Relaxed structures from a DFT study of interstitial O at the 90° Shockley partial in Si (Fd-3m)

They can include metastable forms and reference structures, such as a clean host or a free molecule. Learned potentials proposed many of the starting structures, and made any amorphous part.

The defect in the dipole's cell (OSi576), relaxed in r2SCAN:
577
Lattice="18.8433 -18.9121 -0.0004 21.0148 18.9121 -0.0003 0 0 15.3992" pbc="T T T"
Si 16.458 -12.982 0.045
Si 23.082 -12.993 0.044
Si 18.673 -12.199 0.039
Si 25.255 -12.162 0.036
Si 11.932 -9.842 0.03
Si 9.705 -5.785 0.046
Si 30.768 3.356 0.02
Si 30.733 5.781 0.031
Si 32.955 6.672 0.044
Si 26.258 9.056 -0.001
Si 28.496 9.86 0.029
Si 15.163 12.174 0.04
Si 21.752 12.213 0.04
Si 17.336 13.008 0.044
Si 23.967 13 0.049
Si 21.007 -16.151 0.102
Si 16.554 -15.343 0.088
Si 7.475 -6.653 0.051
Si 9.695 -3.369 0.067
Si 5.064 -2.747 0.109
Si 35.353 2.775 0.095
Si 8.648 2.897 0.128
Si 4.34 3.567 0.102
Si 17.232 15.363 0.098
Si 23.868 15.36 0.094
Si 19.41 16.167 0.103
Si 31.748 -2.904 0.161
Si 37.927 -0.388 0.19
Si 2.48 0.404 0.194
Si 4.737 -0.391 0.261
Si 35.664 0.416 0.253
Si 9.091 0.619 0.533
Si 31.211 -0.715 0.846
Si 11.361 0.629 1.422
Si 28.952 -0.676 1.548
Si 15.746 -0.394 1.688
Si 24.685 0.401 1.697
Si 26.348 -5.955 1.849
Si 26.384 -3.627 1.819
Si 13.148 -3.471 1.822
Si 19.9 -3.54 1.825
Si 28.584 -2.958 1.813
Si 15.449 -2.739 1.817
Si 22.136 -2.735 1.816
Si 22.42 -0.386 1.753
Si 18.008 0.396 1.751
Si 18.289 2.745 1.812
Si 24.985 2.747 1.816
Si 11.778 2.91 1.782
Si 27.29 3.476 1.815
Si 13.992 3.596 1.8
Si 20.525 3.551 1.824
Si 14.055 5.934 1.841
Si 21.94 -9.851 1.917
Si 15.294 -9.836 1.927
Si 28.518 -9.801 1.866
Si 17.526 -9.053 1.916
Si 24.134 -9.051 1.908
Si 30.732 -6.792 1.866
Si 17.559 -6.69 1.874
Si 24.147 -6.712 1.868
Si 13.085 -5.851 1.877
Si 19.792 -5.899 1.866
Si 20.633 5.91 1.864
Si 27.347 5.858 1.875
Si 29.606 6.623 1.944
Si 16.26 6.704 1.863
Si 22.867 6.701 1.873
Si 9.686 6.796 1.859
Si 16.281 9.049 1.906
Si 22.899 9.064 1.916
Si 11.902 9.805 1.867
Si 25.131 9.848 1.927
Si 18.476 9.857 1.916
Si 17.692 -16.14 2.021
Si 19.89 -15.35 2.018
Si 13.09 -13.015 1.977
Si 19.785 -12.995 1.97
Si 15.318 -12.208 1.965
Si 21.981 -12.203 1.963
Si 10.815 -9.021 1.955
Si 10.827 -6.617 1.958
Si 32.913 -5.991 1.978
Si 6.317 -5.884 1.98
Si 6.243 -3.512 2.02
Si 34.977 -2.758 2.038
Si 8.464 -2.647 2.028
Si 31.959 2.642 2.016
Si 5.439 2.769 2.037
Si 34.176 3.523 2.015
Si 7.568 3.66 2.04
Si 7.508 5.99 1.967
Si 29.613 9.031 1.951
Si 18.438 12.212 1.961
Si 25.106 12.219 1.967
Si 20.636 13.006 1.97
Si 20.529 15.362 2.019
Si 22.727 16.153 2.026
Si 32.85 -3.662 2.06
Si 1.405 -0.399 2.11
Si 39.009 0.411 2.106
Si 34.617 -0.412 2.214
Si 5.805 0.422 2.21
Si 8.085 -0.31 2.392
Si 32.352 0.328 2.526
Si 12.376 -0.303 3.417
Si 27.988 0.309 3.486
Si 25.714 -0.403 3.623
Si 14.67 0.406 3.588
Si 16.551 -3.537 3.748
Si 18.813 -2.749 3.746
Si 25.404 -2.75 3.734
Si 12.024 -2.644 3.739
Si 19.084 -0.398 3.682
Si 21.341 0.409 3.684
Si 15 2.749 3.716
Si 28.392 2.652 3.744
Si 21.614 2.76 3.744
Si 17.223 3.54 3.741
Si 23.877 3.547 3.746
Si 10.775 3.757 3.733
Si 18.636 -9.842 3.846
Si 25.223 -9.829 3.838
Si 20.85 -9.05 3.837
Si 27.42 -9.057 3.794
Si 14.168 -9.046 3.847
Si 14.197 -6.665 3.806
Si 20.878 -6.692 3.797
Si 27.419 -6.739 3.778
Si 29.64 -6.065 3.783
Si 16.452 -5.9 3.794
Si 23.091 -5.892 3.789
Si 29.634 -3.763 3.753
Si 23.186 -3.535 3.752
Si 17.326 5.896 3.782
Si 23.975 5.911 3.792
Si 10.781 6.061 3.772
Si 13 6.737 3.771
Si 19.54 6.701 3.793
Si 26.23 6.675 3.803
Si 13.002 9.057 3.793
Si 19.571 9.06 3.835
Si 26.257 9.057 3.847
Si 15.2 9.829 3.839
Si 21.786 9.852 3.846
Si 16.557 -15.347 3.939
Si 16.456 -12.987 3.895
Si 23.083 -12.994 3.894
Si 18.671 -12.201 3.889
Si 25.255 -12.162 3.887
Si 11.929 -9.847 3.879
Si 7.475 -6.654 3.898
Si 9.705 -5.784 3.895
Si 9.694 -3.369 3.917
Si 35.361 2.759 3.949
Si 30.728 3.375 3.901
Si 30.717 5.794 3.888
Si 32.948 6.665 3.895
Si 28.496 9.858 3.875
Si 15.17 12.161 3.892
Si 21.752 12.213 3.889
Si 17.34 13.002 3.895
Si 23.967 13 3.897
Si 23.868 15.36 3.942
Si 21.007 -16.152 3.95
Si 31.761 -2.893 3.993
Si 5.064 -2.746 3.957
Si 37.95 -0.392 4.044
Si 2.478 0.403 4.041
Si 8.649 2.897 3.977
Si 4.34 3.567 3.951
Si 17.238 15.354 3.95
Si 19.416 16.162 3.953
Si 4.737 -0.391 4.109
Si 35.695 0.403 4.106
Si 9.091 0.619 4.383
Si 31.323 -0.619 4.452
Si 29.046 -0.623 5.31
Si 11.362 0.629 5.272
Si 15.746 -0.394 5.538
Si 22.399 -0.386 5.613
Si 18.008 0.397 5.601
Si 24.653 0.407 5.563
Si 11.778 2.91 5.632
Si 28.52 -9.802 5.716
Si 30.738 -6.796 5.716
Si 17.556 -6.69 5.724
Si 24.16 -6.697 5.718
Si 13.084 -5.851 5.726
Si 19.788 -5.9 5.717
Si 26.365 -5.93 5.698
Si 26.421 -3.593 5.662
Si 13.148 -3.471 5.671
Si 19.893 -3.541 5.679
Si 28.635 -2.908 5.65
Si 15.449 -2.739 5.667
Si 22.126 -2.736 5.672
Si 18.289 2.746 5.662
Si 24.97 2.752 5.671
Si 27.272 3.485 5.674
Si 13.993 3.595 5.65
Si 20.525 3.551 5.673
Si 14.055 5.933 5.691
Si 20.633 5.911 5.714
Si 27.338 5.866 5.728
Si 16.262 6.7 5.714
Si 22.866 6.701 5.722
Si 9.687 6.795 5.71
Si 11.905 9.801 5.718
Si 13.092 -13.014 5.825
Si 19.787 -12.992 5.819
Si 15.319 -12.207 5.814
Si 21.985 -12.199 5.812
Si 15.293 -9.836 5.777
Si 21.946 -9.845 5.767
Si 17.525 -9.053 5.766
Si 10.814 -9.021 5.804
Si 24.141 -9.04 5.758
Si 10.826 -6.616 5.807
Si 32.916 -5.989 5.821
Si 6.316 -5.883 5.827
Si 7.509 5.99 5.817
Si 29.596 6.633 5.799
Si 16.284 9.042 5.757
Si 29.609 9.038 5.802
Si 22.898 9.065 5.765
Si 25.13 9.848 5.776
Si 18.478 9.853 5.767
Si 18.441 12.208 5.813
Si 25.105 12.219 5.816
Si 20.639 13.003 5.821
Si 17.699 -16.14 5.871
Si 19.895 -15.348 5.867
Si 32.854 -3.658 5.895
Si 6.243 -3.511 5.868
Si 34.982 -2.76 5.885
Si 8.464 -2.647 5.877
Si 31.959 2.658 5.865
Si 5.44 2.768 5.886
Si 34.181 3.525 5.86
Si 7.569 3.659 5.889
Si 20.533 15.359 5.869
Si 22.73 16.152 5.876
Si 1.414 -0.399 5.962
Si 39.023 0.412 5.959
Si 34.624 -0.411 6.055
Si 5.806 0.422 6.058
Si 8.086 -0.31 6.241
Si 32.346 0.326 6.268
Si 12.376 -0.303 7.267
Si 28.04 0.315 7.294
Si 14.67 0.407 7.439
Si 19.078 -0.398 7.537
Si 25.747 -0.396 7.453
Si 21.331 0.411 7.543
Si 27.422 -9.052 7.643
Si 20.883 -6.689 7.646
Si 27.424 -6.733 7.625
Si 29.643 -6.058 7.628
Si 16.451 -5.899 7.644
Si 23.097 -5.887 7.637
Si 29.647 -3.753 7.595
Si 16.549 -3.536 7.599
Si 23.198 -3.53 7.598
Si 18.809 -2.749 7.599
Si 25.419 -2.74 7.577
Si 12.024 -2.643 7.588
Si 15 2.75 7.567
Si 28.398 2.659 7.59
Si 21.609 2.762 7.598
Si 17.223 3.54 7.592
Si 23.87 3.551 7.601
Si 10.775 3.756 7.583
Si 17.326 5.896 7.635
Si 23.97 5.914 7.644
Si 10.781 6.06 7.622
Si 13.001 6.736 7.622
Si 19.541 6.7 7.645
Si 13.004 9.055 7.643
Si 16.459 -12.985 7.744
Si 23.085 -12.991 7.743
Si 18.674 -12.199 7.737
Si 25.257 -12.159 7.736
Si 11.93 -9.842 7.727
Si 18.639 -9.839 7.695
Si 25.226 -9.826 7.687
Si 14.169 -9.043 7.696
Si 20.853 -9.047 7.686
Si 14.197 -6.663 7.656
Si 7.472 -6.647 7.747
Si 9.704 -5.782 7.744
Si 30.728 3.39 7.746
Si 30.718 5.806 7.735
Si 26.224 6.68 7.656
Si 32.95 6.671 7.742
Si 19.572 9.058 7.687
Si 26.254 9.061 7.698
Si 15.201 9.829 7.686
Si 21.787 9.851 7.697
Si 28.491 9.869 7.723
Si 15.172 12.161 7.736
Si 21.753 12.211 7.74
Si 17.342 13.001 7.744
Si 23.968 12.998 7.748
Si 21.012 -16.151 7.799
Si 16.561 -15.345 7.786
Si 9.694 -3.367 7.766
Si 31.774 -2.891 7.829
Si 5.066 -2.748 7.808
Si 35.365 2.762 7.795
Si 8.648 2.896 7.827
Si 4.344 3.569 7.8
Si 17.242 15.355 7.798
Si 23.869 15.358 7.793
Si 19.419 16.162 7.801
Si 37.953 -0.391 7.89
Si 2.487 0.405 7.892
Si 35.699 0.406 7.95
Si 4.742 -0.392 7.96
Si 31.327 -0.612 8.215
Si 9.09 0.618 8.233
Si 29.066 -0.617 9.14
Si 11.36 0.628 9.122
Si 15.745 -0.393 9.39
Si 24.68 0.407 9.403
Si 26.37 -5.924 9.545
Si 26.432 -3.585 9.508
Si 13.147 -3.469 9.522
Si 19.9 -3.538 9.527
Si 28.647 -2.9 9.492
Si 15.448 -2.738 9.517
Si 22.136 -2.733 9.519
Si 22.417 -0.384 9.457
Si 18.007 0.397 9.456
Si 18.288 2.746 9.515
Si 24.976 2.753 9.518
Si 11.778 2.909 9.482
Si 27.276 3.487 9.523
Si 13.993 3.595 9.501
Si 20.524 3.552 9.528
Si 14.055 5.933 9.542
Si 15.297 -9.831 9.625
Si 21.949 -9.842 9.616
Si 28.521 -9.8 9.565
Si 17.528 -9.05 9.615
Si 24.144 -9.037 9.606
Si 30.739 -6.792 9.562
Si 17.56 -6.687 9.573
Si 24.164 -6.693 9.566
Si 19.792 -5.897 9.566
Si 13.085 -5.848 9.576
Si 20.632 5.911 9.566
Si 27.339 5.869 9.576
Si 16.26 6.704 9.565
Si 22.866 6.701 9.576
Si 29.591 6.657 9.638
Si 9.687 6.796 9.559
Si 16.281 9.049 9.61
Si 22.898 9.065 9.618
Si 29.606 9.053 9.647
Si 11.905 9.804 9.565
Si 25.13 9.848 9.63
Si 18.478 9.854 9.617
Si 17.706 -16.137 9.716
Si 19.901 -15.345 9.715
Si 13.096 -13.006 9.672
Si 19.791 -12.989 9.668
Si 15.323 -12.201 9.662
Si 21.988 -12.196 9.661
Si 10.814 -9.014 9.652
Si 10.826 -6.612 9.656
Si 32.92 -5.991 9.664
Si 6.317 -5.884 9.681
Si 32.865 -3.662 9.732
Si 6.243 -3.512 9.721
Si 34.988 -2.755 9.732
Si 8.464 -2.647 9.729
Si 31.965 2.673 9.695
Si 5.439 2.769 9.737
Si 34.188 3.535 9.702
Si 7.568 3.66 9.74
Si 7.509 5.991 9.667
Si 18.44 12.209 9.664
Si 25.105 12.219 9.668
Si 20.638 13.004 9.672
Si 20.531 15.359 9.72
Si 22.73 16.152 9.726
Si 1.418 -0.398 9.809
Si 39.03 0.415 9.803
Si 34.63 -0.405 9.895
Si 5.805 0.422 9.911
Si 32.349 0.332 10.034
Si 8.085 -0.31 10.093
Si 12.374 -0.303 11.117
Si 28.065 0.315 11.142
Si 25.764 -0.392 11.301
Si 14.668 0.406 11.29
Si 29.653 -3.754 11.438
Si 16.552 -3.534 11.448
Si 23.205 -3.527 11.446
Si 18.814 -2.747 11.447
Si 25.428 -2.736 11.425
Si 12.024 -2.644 11.439
Si 19.088 -0.397 11.385
Si 21.346 0.41 11.39
Si 14.999 2.749 11.418
Si 28.408 2.665 11.437
Si 21.614 2.761 11.448
Si 17.222 3.54 11.443
Si 10.775 3.757 11.433
Si 18.642 -9.835 11.545
Si 25.226 -9.825 11.536
Si 27.422 -9.051 11.491
Si 14.173 -9.037 11.545
Si 20.857 -9.044 11.535
Si 14.199 -6.658 11.505
Si 20.886 -6.686 11.495
Si 27.424 -6.732 11.473
Si 29.644 -6.058 11.475
Si 16.454 -5.896 11.493
Si 23.101 -5.884 11.486
Si 23.877 3.547 11.453
Si 17.325 5.897 11.485
Si 23.975 5.911 11.496
Si 10.781 6.062 11.472
Si 13 6.739 11.471
Si 19.54 6.701 11.496
Si 26.23 6.675 11.51
Si 13.002 9.06 11.494
Si 19.571 9.06 11.538
Si 26.257 9.057 11.55
Si 15.197 9.84 11.54
Si 21.786 9.852 11.548
Si 16.573 -15.337 11.63
Si 16.465 -12.977 11.592
Si 23.084 -12.991 11.594
Si 18.679 -12.194 11.586
Si 25.256 -12.159 11.586
Si 11.933 -9.833 11.575
Si 7.474 -6.652 11.601
Si 9.705 -5.784 11.595
Si 9.694 -3.369 11.617
Si 35.38 2.777 11.635
Si 30.727 3.446 11.553
Si 30.716 5.842 11.566
Si 32.957 6.685 11.588
Si 28.495 9.862 11.579
Si 15.164 12.176 11.594
Si 21.752 12.213 11.591
Si 17.339 13.004 11.594
Si 23.967 13 11.599
Si 17.237 15.356 11.65
Si 23.868 15.36 11.644
Si 21.008 -16.15 11.651
Si 31.785 -2.9 11.662
Si 5.064 -2.747 11.659
Si 37.96 -0.386 11.73
Si 2.479 0.404 11.745
Si 8.649 2.897 11.677
Si 4.341 3.568 11.651
Si 19.415 16.165 11.652
Si 4.737 -0.391 11.812
Si 35.714 0.42 11.784
Si 31.336 -0.623 11.967
Si 9.09 0.619 12.083
Si 29.092 -0.621 12.992
Si 11.36 0.629 12.972
Si 15.746 -0.394 13.238
Si 28.657 -2.903 13.339
Si 22.427 -0.385 13.309
Si 18.009 0.396 13.302
Si 24.696 0.401 13.258
Si 11.777 2.91 13.332
Si 28.52 -9.799 13.414
Si 30.735 -6.785 13.415
Si 17.564 -6.681 13.423
Si 24.165 -6.693 13.415
Si 13.085 -5.85 13.427
Si 19.796 -5.894 13.415
Si 26.371 -5.925 13.394
Si 26.438 -3.585 13.356
Si 13.148 -3.47 13.372
Si 19.902 -3.536 13.375
Si 15.449 -2.739 13.367
Si 22.138 -2.733 13.366
Si 18.289 2.745 13.363
Si 24.985 2.748 13.37
Si 27.289 3.476 13.378
Si 13.992 3.596 13.35
Si 20.525 3.551 13.376
Si 14.054 5.934 13.392
Si 20.633 5.91 13.415
Si 27.347 5.859 13.428
Si 16.259 6.705 13.414
Si 22.867 6.701 13.425
Si 9.687 6.797 13.408
Si 11.904 9.81 13.416
Si 13.118 -12.967 13.52
Si 19.787 -12.991 13.519
Si 15.34 -12.179 13.511
Si 21.985 -12.197 13.512
Si 15.306 -9.816 13.475
Si 21.947 -9.843 13.466
Si 10.816 -9.02 13.505
Si 17.535 -9.041 13.465
Si 24.143 -9.037 13.456
Si 10.827 -6.616 13.508
Si 32.909 -5.963 13.525
Si 6.317 -5.884 13.531
Si 32.009 2.79 13.457
Si 34.228 3.59 13.538
Si 7.509 5.991 13.517
Si 29.603 6.632 13.502
Si 16.28 9.049 13.458
Si 29.612 9.037 13.505
Si 22.899 9.064 13.467
Si 25.131 9.848 13.479
Si 18.476 9.856 13.467
Si 18.438 12.211 13.514
Si 25.105 12.219 13.518
Si 20.635 13.006 13.522
Si 17.695 -16.138 13.571
Si 19.893 -15.347 13.568
Si 32.844 -3.624 13.602
Si 6.243 -3.512 13.571
Si 34.979 -2.745 13.579
Si 8.464 -2.647 13.579
Si 5.439 2.769 13.587
Si 7.568 3.66 13.59
Si 20.528 15.363 13.57
Si 22.727 16.154 13.577
Si 1.406 -0.398 13.664
Si 34.639 -0.39 13.72
Si 39.011 0.413 13.661
Si 32.414 0.47 13.651
Si 5.805 0.422 13.76
Si 8.085 -0.31 13.942
Si 12.375 -0.303 14.967
Si 28.093 0.293 15.004
O 31.442 0.301 14.977
Si 14.669 0.406 15.138
Si 19.086 -0.398 15.232
Si 25.784 -0.404 15.157
Si 21.342 0.409 15.235
Si 27.418 -9.057 15.342
Si 20.884 -6.689 15.344
Si 27.415 -6.739 15.325
Si 29.632 -6.062 15.329
Si 16.453 -5.898 15.343
Si 23.098 -5.888 15.336
Si 29.624 -3.759 15.306
Si 16.552 -3.536 15.298
Si 23.202 -3.53 15.293
Si 18.814 -2.748 15.296
Si 25.426 -2.746 15.275
Si 12.024 -2.644 15.289
Si 28.43 2.642 15.287
Si 15 2.749 15.266
Si 21.614 2.76 15.296
Si 17.222 3.54 15.291
Si 23.878 3.546 15.299
Si 10.774 3.758 15.283
Si 17.326 5.897 15.333
Si 23.976 5.91 15.344
Si 10.78 6.063 15.322
Si 12.999 6.74 15.321
Si 19.54 6.701 15.344
Si 13.001 9.06 15.343
Si 18.639 -9.838 15.395
Si 25.222 -9.83 15.386
Si 14.172 -9.042 15.397
Si 20.854 -9.047 15.386
Si 14.199 -6.662 15.356
Si 26.231 6.674 15.356
Si 19.571 9.06 15.386
Si 15.196 9.839 15.386
Si 21.786 9.853 15.396
